Relaxed structures: Ba2TaS2Se2

Films of Ba2TaS2Se2 were cut with (001) or (100) faces. Each has the bulk's composition, and bare surfaces. Indices refer to the conventional cell of the ordered crystal (I4/mmm). The in-plane lattice was held at the bulk's, and all atoms relaxed.

The (001) surface of Ba2TaS2Se2 (I4/mmm), 16.1 Å film, relaxed in r2SCAN:
14
Lattice="4.8182 0 0 0 4.8182 0 0 0 26.3692" pbc="T T F"
Se 2.409 2.409 6.373
Ba 0 0 6.847
Ta 2.409 2.409 9.045
S 2.409 0 9.065
S 0 2.409 9.065
Ba 0 0 11.381
Se 2.409 2.409 11.746
Se 0 0 14.623
Ba 2.409 2.409 14.988
Ta 0 0 17.324
S 2.409 0 17.304
S 0 2.409 17.304
Ba 2.409 2.409 19.522
Se 0 0 19.997

The (001) surface of Ba2TaS2Se2 (I4/mmm), 16.1 Å film, relaxed in PBEsol:
14
Lattice="4.7725 0 0 0 4.7725 0 0 0 26.3692" pbc="T T F"
Se 2.386 2.386 6.479
Ba 0 0 6.978
S 2.386 0 9.145
S 0 2.386 9.145
Ta 2.386 2.386 9.129
Ba 0 0 11.401
Se 2.386 2.386 11.797
Se 0 0 14.572
Ba 2.386 2.386 14.968
Ta 0 0 17.241
S 2.386 0 17.224
S 0 2.386 17.224
Ba 2.386 2.386 19.392
Se 0 0 19.89
